Relaxed structures: P63/mmc Sr(10-11) on P-4m2 AlInP2(100) [zincblende (110)]

4 cells of Sr(10-11) on 6 of AlInP2(100), with [11-2-3] along [010]; the film is strained by +3.4% and −3.6% in the plane and +0.1% along its normal. The learned potential PET-MAD placed the film on the substrate, for up to three pairs of terminations. DFT then relaxed up to 6 Å on each side of the interface, with the rest of the substrate held and the rest of the film rigid, and the same atoms of each slab alone.

The interface (Al30In30P60Sr32), relaxed in r2SCAN+rVV10:
152
Lattice="-7.9992 0 0 -3.9996 -17.0639 0 0 0 44.8" pbc="T T F"
P -8.002 -15.617 7.077
P -4.002 -15.617 7.077
P -8.002 -9.929 7.077
P -4.002 -9.929 7.077
P -8.002 -4.241 7.077
P -4.002 -4.241 7.077
Al -10.001 -14.59 7.751
Al -6.002 -14.59 7.751
Al -10.001 -8.902 7.751
Al -6.002 -8.902 7.751
Al -6.002 -3.214 7.751
Al -2.002 -3.214 7.751
In -7.998 -17.043 9.202
In -3.998 -17.043 9.202
In -7.998 -11.355 9.202
In -3.998 -11.355 9.202
In -7.998 -5.667 9.202
In -3.998 -5.667 9.202
P -9.999 -12.901 9.369
P -5.999 -12.901 9.369
P -5.999 -7.213 9.369
P -2 -7.213 9.369
P -5.999 -1.525 9.369
P -1.999 -1.525 9.369
P -7.998 -15.538 11.289
P -3.999 -15.538 11.289
Al -9.998 -14.235 11.346
Al -5.998 -14.235 11.346
P -7.998 -9.85 11.289
P -3.999 -9.85 11.289
Al -9.998 -8.547 11.346
Al -5.998 -8.547 11.346
P -7.998 -4.162 11.289
P -3.999 -4.162 11.289
Al -5.998 -2.859 11.346
Al -1.998 -2.859 11.346
P -9.999 -12.925 13.318
P -5.999 -12.925 13.318
In -7.999 -11.376 13.318
In -4 -11.376 13.318
P -5.999 -7.238 13.318
P -2 -7.238 13.318
In -7.999 -5.688 13.318
In -4 -5.688 13.318
P -5.999 -1.55 13.318
P -2 -1.55 13.318
In -4 0 13.318
In 0 0 13.318
P -7.999 -15.514 15.318
P -4 -15.514 15.318
Al -9.999 -14.22 15.318
Al -5.999 -14.22 15.318
P -7.999 -9.826 15.318
P -4 -9.826 15.318
Al -5.999 -8.532 15.318
Al -2 -8.532 15.318
P -7.999 -4.138 15.318
P -4 -4.138 15.318
Al -5.999 -2.844 15.318
Al -2 -2.844 15.318
P -9.999 -12.925 17.317
P -5.999 -12.925 17.317
In -7.999 -11.376 17.317
In -4 -11.376 17.317
P -5.999 -7.238 17.317
P -2 -7.238 17.317
In -7.999 -5.688 17.317
In -4 -5.688 17.317
P -5.999 -1.55 17.317
P -2 -1.55 17.317
In -4 0 17.317
In 0 0 17.317
P -7.999 -15.514 19.317
P -4 -15.514 19.317
Al -9.999 -14.22 19.317
Al -5.999 -14.22 19.317
P -7.999 -9.826 19.317
P -4 -9.826 19.317
Al -5.999 -8.532 19.317
Al -2 -8.532 19.317
P -7.999 -4.138 19.317
P -4 -4.138 19.317
Al -5.999 -2.844 19.317
Al -2 -2.844 19.317
In -4.012 -17.059 21.349
P -9.997 -12.906 21.285
P -6.004 -12.9 21.292
In -8.002 -11.36 21.324
In -3.995 -11.378 21.303
P -6.004 -7.231 21.333
P -1.995 -7.211 21.302
In -4.006 -5.676 21.338
P -1.998 -1.561 21.315
P -6.008 -1.539 21.294
In -3.998 -0.007 21.339
In -7.992 -5.66 21.355
P -8.025 -15.484 23.327
Al -10.033 -14.202 23.26
Al -6.028 -14.195 23.269
P -7.999 -9.795 23.322
P -3.975 -9.802 23.281
Al -5.976 -8.509 23.346
Al -1.988 -8.466 23.31
Al -5.993 -2.808 23.3
Al -2 -2.829 23.335
P -4.032 -15.493 23.359
P -7.978 -4.153 23.419
P -4.008 -4.143 23.358
P -5.982 -1.48 25.239
P -10.069 -12.969 25.277
P -6.076 -12.949 25.294
In -8.094 -11.337 25.336
In -4.081 -11.324 25.29
P -1.982 -7.26 25.347
P -2.038 -1.488 25.274
In -7.854 -5.78 25.434
In -8.015 -16.868 25.489
In -3.995 -16.874 25.545
P -5.891 -7.468 25.472
In -4.007 -5.6 25.453
Sr -7.997 -2.732 26.883
Sr -8.051 -14.103 27.22
Sr -4.056 -13.996 27.227
Sr -10.146 -9.627 27.214
Sr -4.046 -2.504 27.259
Sr -6.119 -9.979 27.515
Sr -1.927 -5.965 27.991
Sr -5.851 -6.181 28.126
Sr -10.283 -16.415 30.279
Sr -9.309 -12.044 30.64
Sr -7.432 -3.536 30.881
Sr -2.318 -0.297 30.873
Sr -8.28 -7.938 30.984
Sr -5.321 -13.114 31.207
Sr -4.238 -8.86 31.218
Sr -3.419 -4.512 31.386
Sr -8.229 -14.539 33.998
Sr -7.229 -10.273 33.998
Sr -6.229 -6.007 33.998
Sr -5.229 -1.742 33.998
Sr -4.219 -15.758 34.561
Sr -3.219 -11.492 34.561
Sr -2.219 -7.226 34.561
Sr -1.219 -2.96 34.561
Sr -6.087 -12.856 37.23
Sr -5.087 -8.59 37.23
Sr -4.087 -4.324 37.23
Sr -3.087 -0.058 37.23
Sr -10.113 -14.134 37.757
Sr -9.113 -9.868 37.757
Sr -8.113 -5.603 37.757
Sr -7.113 -1.337 37.757

The strained slab of P63/mmc Sr(10-11) alone (Sr32), relaxed in r2SCAN+rVV10:
32
Lattice="-7.9992 0 0 -3.9996 -17.0639 0 0 0 24" pbc="T T F"
Sr -3.391 -13.576 6.872
Sr -2.395 -9.309 6.869
Sr -1.4 -5.041 6.871
Sr -0.397 -0.781 6.868
Sr -7.425 -14.859 7.4
Sr -6.429 -10.599 7.396
Sr -5.433 -6.327 7.395
Sr -4.432 -2.059 7.392
Sr -10.3 -16.217 10.08
Sr -9.297 -11.949 10.081
Sr -8.3 -7.687 10.079
Sr -7.3 -3.419 10.078
Sr -5.292 -13.195 10.636
Sr -4.294 -8.929 10.634
Sr -3.296 -4.663 10.635
Sr -2.295 -0.402 10.634
Sr -8.215 -14.56 13.373
Sr -7.215 -10.294 13.373
Sr -6.215 -6.029 13.373
Sr -5.215 -1.762 13.373
Sr -4.205 -15.779 13.936
Sr -3.205 -11.513 13.936
Sr -2.205 -7.247 13.936
Sr -1.205 -2.981 13.936
Sr -6.072 -12.877 16.604
Sr -5.073 -8.611 16.604
Sr -4.073 -4.345 16.604
Sr -3.073 -0.079 16.604
Sr -10.099 -14.155 17.132
Sr -9.099 -9.889 17.132
Sr -8.099 -5.624 17.132
Sr -7.099 -1.358 17.132

The interface (Al30In30P60Sr32), relaxed in r2SCAN+rVV10:
152
Lattice="-7.9992 0 0 -3.9996 -17.0639 0 0 0 44.8" pbc="T T F"
P -10.004 -13.126 7.193
P -6.004 -13.126 7.193
P -6.004 -7.439 7.193
P -2.005 -7.439 7.193
P -6.004 -1.75 7.193
P -2.005 -1.75 7.193
In -8.005 -11.798 7.776
In -4.005 -11.798 7.776
In -8.005 -6.11 7.776
In -4.005 -6.11 7.776
In -8.005 -0.422 7.776
In -4.005 -0.422 7.776
P -8 -15.536 9.331
P -4 -15.536 9.331
Al -9.998 -14.244 9.282
Al -5.999 -14.244 9.282
P -7.999 -9.848 9.331
P -4 -9.848 9.331
Al -9.998 -8.556 9.282
Al -5.999 -8.556 9.282
P -8 -4.16 9.331
P -4 -4.16 9.331
Al -5.999 -2.868 9.282
Al -1.999 -2.868 9.282
P -9.998 -12.959 11.324
P -5.998 -12.959 11.324
P -5.998 -7.271 11.324
P -1.998 -7.271 11.324
P -5.998 -1.583 11.324
P -1.998 -1.583 11.324
In -7.997 -11.393 11.372
In -3.997 -11.393 11.372
In -7.997 -5.705 11.372
In -3.997 -5.705 11.372
In -7.997 -0.018 11.372
In -3.997 -0.018 11.372
P -7.999 -15.514 13.34
P -4 -15.514 13.34
Al -9.999 -14.22 13.34
Al -5.999 -14.22 13.34
P -7.999 -9.826 13.34
P -4 -9.826 13.34
Al -5.999 -8.532 13.34
Al -2 -8.532 13.34
P -7.999 -4.138 13.34
P -4 -4.138 13.34
Al -5.999 -2.844 13.34
Al -2 -2.844 13.34
P -9.999 -12.925 15.339
P -5.999 -12.925 15.339
In -7.999 -11.376 15.339
In -4 -11.376 15.339
P -5.999 -7.238 15.339
P -2 -7.238 15.339
In -7.999 -5.688 15.339
In -4 -5.688 15.339
P -5.999 -1.55 15.339
P -2 -1.55 15.339
In -4 0 15.339
In 0 0 15.339
P -7.999 -15.514 17.339
P -4 -15.514 17.339
Al -9.999 -14.22 17.339
Al -5.999 -14.22 17.339
P -7.999 -9.826 17.339
P -4 -9.826 17.339
Al -5.999 -8.532 17.339
Al -2 -8.532 17.339
P -7.999 -4.138 17.339
P -4 -4.138 17.339
Al -5.999 -2.844 17.339
Al -2 -2.844 17.339
P -9.999 -12.925 19.339
P -5.999 -12.925 19.339
In -7.999 -11.376 19.339
In -4 -11.376 19.339
P -5.999 -7.238 19.339
P -2 -7.238 19.339
In -7.999 -5.688 19.339
In -4 -5.688 19.339
P -5.999 -1.55 19.339
P -2 -1.55 19.339
In -4 0 19.339
In 0 0 19.339
Al -9.974 -14.228 21.317
Al -5.989 -14.247 21.308
Al -6.05 -8.565 21.308
P -3.982 -4.163 21.342
Al -1.977 -2.857 21.347
Al -5.964 -2.849 21.32
P -7.981 -15.536 21.353
P -3.965 -15.532 21.354
P -8.069 -9.82 21.361
P -4.02 -9.822 21.359
Al -2.05 -8.459 21.396
P -7.974 -4.15 21.366
P -9.997 -12.941 23.285
P -6.039 -12.95 23.272
In -4.023 -11.412 23.331
P -6.106 -7.321 23.29
In -11.961 -17.054 23.377
In -7.862 -17.05 23.379
In -8.023 -11.352 23.379
In -8.002 -5.651 23.419
P -5.854 -1.586 23.363
P -1.914 -1.597 23.371
P -2.135 -7.132 23.455
In -4.258 -5.603 23.45
Al -5.27 -3.421 24.82
Al -6.015 -14.267 25.241
Al -9.957 -14.232 25.288
P -4.147 -10.023 25.437
Al -2.144 -8.659 25.363
Al -6.102 -8.496 25.365
P -8.029 -15.625 25.513
P -3.979 -15.546 25.484
P -8.086 -9.946 25.5
P -7.718 -4.033 25.468
Al -1.42 -2.235 25.661
Sr -2.211 -5.438 26.253
Sr -6.186 -0.723 26.457
P -3.793 -2.812 26.666
Sr -3.965 -12.63 27.183
Sr -7.899 -12.499 27.244
Sr -5.912 -5.287 27.377
Sr -6.039 -16.715 27.489
Sr -4.213 -8.787 28.012
Sr -8.183 -8.52 28.086
Sr -3.88 -2.689 29.795
Sr -9.167 -15.452 30.363
Sr -10.071 -11.238 30.811
Sr -2.885 -6.681 30.814
Sr -7.938 -1.615 30.965
Sr -5.166 -14.335 31.095
Sr -6.053 -10.165 31.297
Sr -6.868 -5.828 31.29
Sr -7.94 -12.953 33.915
Sr -8.94 -8.687 33.915
Sr -1.941 -4.421 33.915
Sr -2.941 -0.155 33.915
Sr -10.93 -16 34.478
Sr -3.93 -11.734 34.478
Sr -4.93 -7.468 34.478
Sr -5.93 -3.202 34.478
Sr -5.798 -14.636 37.147
Sr -6.798 -10.37 37.147
Sr -7.798 -6.104 37.147
Sr -0.798 -1.838 37.147
Sr -9.825 -13.358 37.675
Sr -2.825 -9.092 37.675
Sr -3.825 -4.826 37.675
Sr -4.825 -0.56 37.675
